Relaxed structures from a DFT study of N on Si's site at the 30° Shockley partial in Si (Fd-3m)

They can include metastable forms and reference structures, such as a clean host or a free molecule. Learned potentials proposed many of the starting structures, and made any amorphous part.

The defect in the dipole's cell (NSi575, charge +1), relaxed in r2SCAN:
576
Lattice="20.5541 -18.8822 0.9265 19.5229 18.8822 -0.7957 0 0 15.3992" pbc="T T T"
Si 11.991 9.035 -0.321
Si 27.567 9.819 -0.267
Si 25.374 6.675 -0.169
Si 25.36 9.022 -0.18
Si 14.23 9.82 -0.207
Si 14.255 12.191 -0.192
Si 16.552 3.533 -0.083
Si 23.23 3.53 -0.068
Si 16.499 5.89 -0.15
Si 23.168 5.881 -0.117
Si 18.725 6.667 -0.12
Si 18.706 9.023 -0.137
Si 20.93 9.806 -0.131
Si 20.94 12.162 -0.105
Si 23.159 12.948 -0.131
Si 16.5 12.955 -0.119
Si 16.556 15.313 -0.05
Si 23.194 15.304 -0.067
Si 21.021 2.738 -0.043
Si 18.799 16.106 -0.022
Si 12.381 -0.411 0.139
Si 18.915 -0.4 0.083
Si 14.553 0.389 0.068
Si 21.121 0.384 0.065
Si 29.624 3.732 0.089
Si 12.424 -2.779 0.264
Si 25.767 -2.738 0.253
Si 28.092 -6.649 0.4
Si 10.29 -6.036 0.433
Si 10.286 -3.727 0.435
Si 30.337 -3.421 0.436
Si 30.324 -5.82 0.498
Si 8.051 -6.729 0.555
Si 5.878 -2.776 0.67
Si 32.604 -2.717 0.831
Si 5.952 -0.394 0.846
Si 3.788 0.408 0.935
Si 39.547 -0.408 1.057
Si 37.352 0.393 1.104
Si 4.059 2.764 1.154
Si 6.329 3.53 1.239
Si 32.819 -0.379 1.282
Si 6.375 5.896 1.314
Si 33.123 3.613 1.398
Si 33.132 5.948 1.474
Si 8.624 6.651 1.515
Si 28.686 9.073 1.638
Si 10.874 9.847 1.576
Si 9.187 -0.625 1.715
Si 10.95 2.695 1.68
Si 30.948 2.844 1.714
Si 13.136 5.882 1.68
Si 28.668 6.73 1.663
Si 15.355 9.036 1.733
Si 13.176 3.518 1.763
Si 19.84 5.88 1.816
Si 26.478 5.908 1.757
Si 15.367 6.672 1.759
Si 22.056 6.664 1.809
Si 22.036 9.016 1.792
Si 17.59 9.809 1.785
Si 24.251 9.8 1.756
Si 24.254 12.148 1.777
Si 17.607 12.169 1.81
Si 19.838 12.951 1.829
Si 24.477 0.388 1.949
Si 17.681 2.744 1.866
Si 24.309 2.738 1.878
Si 19.899 3.525 1.873
Si 26.488 3.564 1.864
Si 19.887 15.309 1.896
Si 22.113 16.105 1.881
Si 17.9 -16.118 2.039
Si 20.145 -15.323 2.046
Si 15.598 -0.401 2.042
Si 22.271 -0.404 1.982
Si 28.816 -0.38 1.96
Si 11.247 0.368 2.036
Si 17.804 0.39 2.006
Si 20.226 -12.967 2.135
Si 20.179 -3.538 2.112
Si 15.727 -2.756 2.126
Si 22.398 -2.756 2.118
Si 15.821 -12.16 2.192
Si 22.459 -12.183 2.158
Si 15.821 -9.811 2.221
Si 22.481 -9.822 2.19
Si 18.037 -9.029 2.185
Si 24.715 -9.041 2.239
Si 18.016 -6.676 2.175
Si 24.708 -6.678 2.22
Si 13.573 -5.91 2.238
Si 20.234 -5.892 2.166
Si 13.528 -3.555 2.19
Si 26.903 -3.525 2.22
Si 11.392 -9.07 2.343
Si 26.94 -5.89 2.299
Si 9.171 -2.886 2.327
Si 29.128 -2.708 2.3
Si 30.883 0.58 2.29
Si 29.2 -9.847 2.399
Si 11.377 -6.73 2.367
Si 31.45 -6.65 2.458
Si 6.943 -5.96 2.5
Si 6.963 -3.62 2.545
Si 33.701 -5.905 2.658
Si 33.751 -3.543 2.734
Si 7.256 0.362 2.695
Si 36.017 -2.777 2.813
Si 2.715 -0.408 2.853
Si 0.523 0.396 2.9
Si 36.292 -0.423 3.027
Si 34.128 0.378 3.121
Si 7.474 2.705 3.147
Si 34.2 2.758 3.276
Si 32.033 6.72 3.42
Si 9.745 3.433 3.534
Si 9.75 5.826 3.475
Si 11.991 9.034 3.53
Si 29.76 3.722 3.582
Si 29.796 6.028 3.564
Si 11.986 6.652 3.577
Si 14.23 9.814 3.649
Si 27.577 9.812 3.598
Si 14.322 2.738 3.731
Si 27.636 2.758 3.745
Si 16.494 5.887 3.703
Si 23.172 5.883 3.736
Si 18.723 6.664 3.735
Si 25.377 6.683 3.696
Si 18.707 9.022 3.714
Si 25.363 9.031 3.674
Si 20.932 9.805 3.722
Si 14.254 12.183 3.672
Si 20.946 12.163 3.744
Si 23.169 12.948 3.719
Si 16.497 12.951 3.738
Si 21.016 2.739 3.815
Si 16.55 3.528 3.774
Si 23.217 3.532 3.806
Si 16.552 15.31 3.813
Si 23.216 15.306 3.779
Si 18.791 16.103 3.836
Si 18.957 -0.397 3.922
Si 25.517 -0.404 3.925
Si 21.162 0.387 3.906
Si 27.688 0.392 3.86
Si 21.25 -16.116 3.967
Si 16.879 -15.317 4.019
Si 23.5 -15.323 4.004
Si 19.059 -2.751 4.027
Si 12.228 -0.429 4.046
Si 14.442 0.387 3.95
Si 16.915 -12.961 4.098
Si 23.568 -12.964 4.085
Si 19.134 -12.174 4.074
Si 19.144 -9.817 4.107
Si 21.368 -9.035 4.113
Si 21.349 -6.679 4.101
Si 16.905 -5.893 4.102
Si 23.575 -5.9 4.13
Si 16.85 -3.54 4.051
Si 23.524 -3.544 4.067
Si 12.418 -2.776 4.121
Si 25.744 -2.751 4.109
Si 25.812 -12.189 4.155
Si 12.511 -9.832 4.241
Si 25.84 -9.821 4.178
Si 14.716 -9.029 4.158
Si 14.695 -6.68 4.152
Si 28.091 -6.66 4.25
Si 28.081 -9.04 4.296
Si 10.249 -5.918 4.291
Si 30.33 -5.841 4.347
Si 10.227 -3.556 4.298
Si 30.346 -3.453 4.287
Si 8.048 -6.723 4.409
Si 5.921 -2.801 4.516
Si 6.133 -0.435 4.635
Si 32.632 -2.739 4.652
Si 3.924 0.388 4.738
Si 30.938 0.595 4.737
Si 39.496 -0.411 4.947
Si 32.996 -0.411 5.022
Si 37.304 0.392 5.008
Si 4.07 2.754 4.989
Si 6.337 3.519 5.069
Si 33.139 3.613 5.222
Si 6.38 5.888 5.155
Si 33.144 5.949 5.316
Si 30.947 2.85 5.376
Si 8.627 6.646 5.361
Si 10.872 9.844 5.428
Si 10.921 2.681 5.544
Si 13.125 5.872 5.535
Si 28.694 6.726 5.527
Si 28.692 9.06 5.511
Si 13.158 3.503 5.617
Si 26.501 5.898 5.606
Si 15.36 6.663 5.612
Si 15.353 9.028 5.587
Si 22.039 9.014 5.645
Si 17.589 9.804 5.635
Si 24.255 9.796 5.615
Si 24.252 12.144 5.635
Si 28.986 -0.365 5.708
Si 17.692 2.746 5.72
Si 24.341 2.741 5.729
Si 19.911 3.527 5.737
Si 26.534 3.547 5.673
Si 19.846 5.88 5.668
Si 22.063 6.661 5.665
Si 17.612 12.163 5.659
Si 19.842 12.949 5.676
Si 19.896 15.307 5.741
Si 22.124 16.105 5.723
Si 15.635 -0.4 5.848
Si 17.833 0.393 5.83
Si 24.443 0.388 5.847
Si 17.957 -16.121 5.928
Si 20.181 -15.32 5.918
Si 22.247 -0.404 5.864
Si 20.234 -12.963 5.992
Si 15.829 -12.155 6.038
Si 22.463 -12.175 6.013
Si 22.485 -9.816 6.042
Si 18.04 -9.026 6.038
Si 18.015 -6.673 6.03
Si 20.232 -5.892 6.02
Si 13.537 -3.556 6.039
Si 20.176 -3.538 5.966
Si 15.735 -2.754 5.969
Si 22.392 -2.757 5.973
Si 11.09 0.348 5.986
Si 15.825 -9.807 6.073
Si 24.719 -9.035 6.092
Si 24.714 -6.672 6.07
Si 13.58 -5.908 6.082
Si 26.948 -5.882 6.146
Si 26.917 -3.515 6.065
Si 29.153 -2.697 6.135
Si 29.199 -9.852 6.249
Si 11.391 -9.067 6.172
Si 11.383 -6.731 6.171
Si 31.445 -6.655 6.315
Si 9.145 -2.877 6.305
Si 6.943 -5.976 6.367
Si 6.948 -3.633 6.429
Si 33.692 -5.899 6.516
Si 33.735 -3.532 6.596
Si 7.09 0.392 6.649
Si 35.998 -2.77 6.67
Si 2.78 -0.407 6.651
Si 0.588 0.396 6.712
Si 36.164 -0.407 6.921
Si 9.141 -0.623 6.959
Si 33.961 0.416 7.027
Si 7.441 2.725 7.016
Si 34.175 2.777 7.122
Si 9.742 5.833 7.329
Si 32.036 6.717 7.264
Si 9.728 3.443 7.39
Si 29.846 3.559 7.359
Si 29.839 5.908 7.396
Si 11.981 6.654 7.429
Si 11.99 9.036 7.382
Si 25.397 6.662 7.546
Si 25.371 9.011 7.527
Si 14.23 9.817 7.5
Si 27.585 9.789 7.465
Si 14.255 12.187 7.522
Si 27.855 0.416 7.65
Si 14.331 2.737 7.577
Si 27.673 2.762 7.577
Si 16.552 3.533 7.621
Si 16.499 5.889 7.553
Si 23.185 5.877 7.591
Si 18.725 6.667 7.584
Si 18.707 9.023 7.565
Si 20.93 9.805 7.572
Si 20.94 12.162 7.597
Si 23.16 12.948 7.572
Si 16.501 12.952 7.583
Si 23.195 15.304 7.634
Si 25.642 -0.397 7.741
Si 21.045 2.74 7.676
Si 23.264 3.526 7.668
Si 16.561 15.31 7.653
Si 18.803 16.104 7.679
Si 21.284 -16.118 7.826
Si 12.38 -0.412 7.84
Si 18.921 -0.397 7.787
Si 14.553 0.389 7.768
Si 21.128 0.386 7.773
Si 16.871 -15.319 7.871
Si 23.525 -15.325 7.854
Si 16.913 -12.962 7.949
Si 23.576 -12.966 7.933
Si 19.133 -12.174 7.926
Si 16.844 -3.536 7.904
Si 23.533 -3.536 7.915
Si 19.053 -2.75 7.881
Si 25.82 -12.194 8.002
Si 19.147 -9.817 7.958
Si 25.843 -9.824 8.028
Si 14.712 -9.032 8.008
Si 21.371 -9.032 7.965
Si 14.686 -6.683 8.005
Si 21.356 -6.675 7.951
Si 16.897 -5.891 7.955
Si 23.583 -5.894 7.98
Si 12.424 -2.781 7.965
Si 25.759 -2.747 7.953
Si 12.499 -9.82 8.09
Si 28.082 -9.04 8.147
Si 28.088 -6.658 8.102
Si 10.291 -6.038 8.134
Si 10.285 -3.729 8.135
Si 30.331 -3.443 8.14
Si 30.323 -5.834 8.202
Si 8.059 -6.751 8.269
Si 5.879 -2.777 8.371
Si 32.601 -2.714 8.515
Si 5.952 -0.394 8.546
Si 3.787 0.408 8.636
Si 39.559 -0.41 8.757
Si 37.37 0.393 8.804
Si 4.059 2.764 8.857
Si 6.328 3.531 8.94
Si 32.838 -0.377 8.964
Si 6.374 5.897 9.016
Si 33.135 3.602 9.081
Si 33.142 5.94 9.163
Si 8.624 6.652 9.216
Si 30.928 2.884 9.297
Si 10.873 9.851 9.28
Si 9.186 -0.626 9.415
Si 10.947 2.695 9.378
Si 13.134 5.882 9.38
Si 28.743 6.636 9.373
Si 15.355 9.034 9.437
Si 28.715 8.997 9.364
Si 13.172 3.518 9.462
Si 19.846 5.879 9.517
Si 26.528 5.883 9.46
Si 15.365 6.671 9.461
Si 22.064 6.662 9.51
Si 22.04 9.014 9.492
Si 17.588 9.81 9.485
Si 24.256 9.796 9.456
Si 24.257 12.145 9.477
Si 17.607 12.169 9.512
Si 19.837 12.953 9.529
Si 17.684 2.743 9.567
Si 24.42 2.742 9.595
Si 19.904 3.525 9.578
Si 26.644 3.539 9.555
Si 19.887 15.31 9.598
Si 22.113 16.106 9.582
Si 15.598 -0.401 9.742
Si 22.287 -0.398 9.687
Si 28.848 -0.372 9.655
Si 11.246 0.368 9.735
Si 17.804 0.39 9.707
Si 24.499 0.389 9.656
Si 17.957 -16.121 9.775
Si 20.183 -15.322 9.766
Si 20.233 -12.965 9.843
Si 20.185 -3.534 9.814
Si 15.727 -2.756 9.828
Si 22.404 -2.751 9.822
Si 15.826 -12.158 9.89
Si 22.465 -12.18 9.862
Si 15.826 -9.809 9.921
Si 22.484 -9.82 9.893
Si 18.041 -9.026 9.886
Si 24.718 -9.039 9.942
Si 18.019 -6.673 9.876
Si 24.71 -6.676 9.921
Si 13.573 -5.911 9.94
Si 20.237 -5.889 9.868
Si 13.529 -3.556 9.891
Si 26.905 -3.523 9.918
Si 30.91 0.635 9.91
Si 11.391 -9.069 10.044
Si 26.941 -5.887 9.999
Si 9.171 -2.886 10.026
Si 29.128 -2.7 9.994
Si 29.199 -9.845 10.102
Si 11.377 -6.73 10.069
Si 31.449 -6.645 10.165
Si 6.946 -5.962 10.201
Si 6.963 -3.622 10.245
Si 33.695 -5.885 10.364
Si 33.736 -3.513 10.438
Si 7.256 0.364 10.395
Si 36.014 -2.774 10.51
Si 2.717 -0.407 10.555
Si 0.525 0.398 10.605
Si 36.308 -0.425 10.724
Si 34.151 0.383 10.798
Si 7.474 2.706 10.847
Si 34.19 2.757 10.969
Si 32.041 6.73 11.107
Si 9.745 3.435 11.235
Si 9.751 5.827 11.175
Si 11.991 9.036 11.231
Si 29.866 5.905 11.318
Si 11.986 6.653 11.277
Si 14.228 9.821 11.349
Si 27.586 9.803 11.284
Si 14.318 2.737 11.428
Si 30.059 3.557 11.388
Si 16.494 5.885 11.401
Si 23.187 5.879 11.431
Si 18.721 6.665 11.431
Si 25.397 6.671 11.378
Si 18.706 9.023 11.412
Si 25.372 9.021 11.37
Si 20.93 9.806 11.418
Si 14.25 12.192 11.371
Si 20.946 12.164 11.442
Si 23.168 12.949 11.416
Si 16.495 12.956 11.439
Si 21.038 2.739 11.508
Si 27.805 2.759 11.493
Si 16.545 3.527 11.469
Si 23.251 3.526 11.487
Si 16.546 15.315 11.512
Si 23.216 15.307 11.478
Si 18.786 16.106 11.536
Si 18.959 -0.397 11.622
Si 25.55 -0.397 11.627
Si 14.44 0.386 11.649
Si 21.165 0.387 11.604
Si 27.727 0.403 11.564
Si 21.266 -16.116 11.687
Si 16.873 -15.316 11.723
Si 23.511 -15.321 11.715
Si 19.059 -2.751 11.728
Si 12.226 -0.429 11.745
Si 16.908 -12.966 11.799
Si 23.573 -12.962 11.79
Si 19.129 -12.174 11.778
Si 19.142 -9.819 11.809
Si 21.368 -9.033 11.815
Si 21.353 -6.676 11.802
Si 16.905 -5.894 11.802
Si 23.58 -5.894 11.832
Si 16.851 -3.541 11.752
Si 23.534 -3.538 11.769
Si 12.417 -2.776 11.821
Si 25.758 -2.74 11.811
Si 25.816 -12.184 11.858
Si 12.515 -9.826 11.937
Si 25.844 -9.815 11.881
Si 14.718 -9.032 11.857
Si 14.697 -6.683 11.853
Si 28.083 -9.032 11.999
Si 28.094 -6.648 11.952
Si 10.247 -5.917 11.99
Si 10.227 -3.555 11.998
Si 30.338 -3.428 11.983
Si 8.05 -6.731 12.106
Si 30.328 -5.822 12.052
Si 5.92 -2.795 12.212
Si 32.597 -2.667 12.342
Si 6.133 -0.432 12.334
Si 31.032 0.951 12.347
Si 3.924 0.39 12.44
N 31.188 2.755 12.559
Si 39.492 -0.408 12.651
Si 32.963 -0.314 12.702
Si 37.299 0.397 12.71
Si 4.078 2.755 12.696
Si 32.843 3.45 12.811
Si 6.343 3.52 12.773
Si 6.383 5.89 12.856
Si 33.052 5.83 12.991
Si 8.629 6.65 13.061
Si 10.874 9.85 13.128
Si 10.921 2.681 13.243
Si 13.126 5.871 13.233
Si 28.69 6.716 13.195
Si 28.694 9.055 13.2
Si 13.158 3.503 13.316
Si 26.563 3.551 13.343
Si 26.497 5.899 13.306
Si 15.36 6.663 13.309
Si 15.354 9.028 13.283
Si 22.037 9.015 13.339
Si 17.589 9.805 13.333
Si 24.252 9.796 13.302
Si 24.251 12.145 13.33
Si 29.094 -0.188 13.402
Si 17.687 2.745 13.411
Si 24.361 2.74 13.418
Si 19.904 3.526 13.418
Si 19.845 5.88 13.361
Si 22.061 6.663 13.351
Si 17.611 12.165 13.357
Si 19.841 12.951 13.375
Si 19.894 15.309 13.44
Si 22.123 16.106 13.421
Si 15.633 -0.401 13.546
Si 17.83 0.392 13.526
Si 24.448 0.387 13.537
Si 17.935 -16.116 13.634
Si 20.169 -15.317 13.626
Si 22.249 -0.406 13.56
Si 20.232 -12.96 13.694
Si 15.763 -12.232 13.735
Si 22.465 -12.169 13.714
Si 22.492 -9.806 13.743
Si 18.013 -9.057 13.737
Si 18.002 -6.695 13.729
Si 20.222 -5.904 13.72
Si 13.535 -3.557 13.738
Si 20.172 -3.546 13.665
Si 15.733 -2.755 13.668
Si 22.391 -2.76 13.672
Si 11.09 0.348 13.686
Si 15.79 -9.86 13.769
Si 24.729 -9.018 13.793
Si 24.733 -6.647 13.771
Si 13.578 -5.91 13.781
Si 26.973 -5.838 13.847
Si 26.962 -3.452 13.766
Si 29.209 -2.576 13.83
Si 29.201 -9.848 13.949
Si 11.391 -9.068 13.867
Si 11.381 -6.731 13.869
Si 31.444 -6.646 14.013
Si 9.145 -2.875 14.004
Si 6.938 -5.964 14.053
Si 6.945 -3.626 14.124
Si 33.685 -5.873 14.207
Si 33.716 -3.495 14.28
Si 7.092 0.393 14.348
Si 35.988 -2.761 14.367
Si 2.778 -0.406 14.351
Si 0.584 0.398 14.413
Si 36.148 -0.399 14.62
Si 9.142 -0.622 14.659
Si 33.933 0.412 14.737
Si 7.446 2.724 14.717
Si 34.009 2.772 14.762
Si 9.745 5.833 15.028
Si 32.047 6.708 14.957
Si 9.732 3.443 15.091
Si 29.827 5.995 15.098
Si 11.983 6.653 15.128
Si 27.859 0.426 15.348
Si 14.332 2.737 15.274
Si 27.565 2.76 15.316
Si 25.639 -0.389 15.437
Si 21.279 -16.116 15.526
Si 16.759 -15.325 15.532
Si 23.522 -15.323 15.554
Si 16.885 -12.975 15.643
Si 23.578 -12.963 15.632
Si 19.114 -12.183 15.621
Si 21.355 -6.677 15.648
Si 16.841 -3.541 15.602
Si 23.538 -3.533 15.612
Si 19.049 -2.754 15.578
Si 25.821 -12.191 15.7
Si 19.137 -9.825 15.655
Si 25.846 -9.82 15.726
Si 14.708 -9.041 15.705
Si 21.364 -9.036 15.662
Si 14.683 -6.689 15.702
Si 16.893 -5.896 15.652
Si 23.583 -5.891 15.678
Si 12.497 -9.824 15.784
Si 28.084 -9.033 15.844
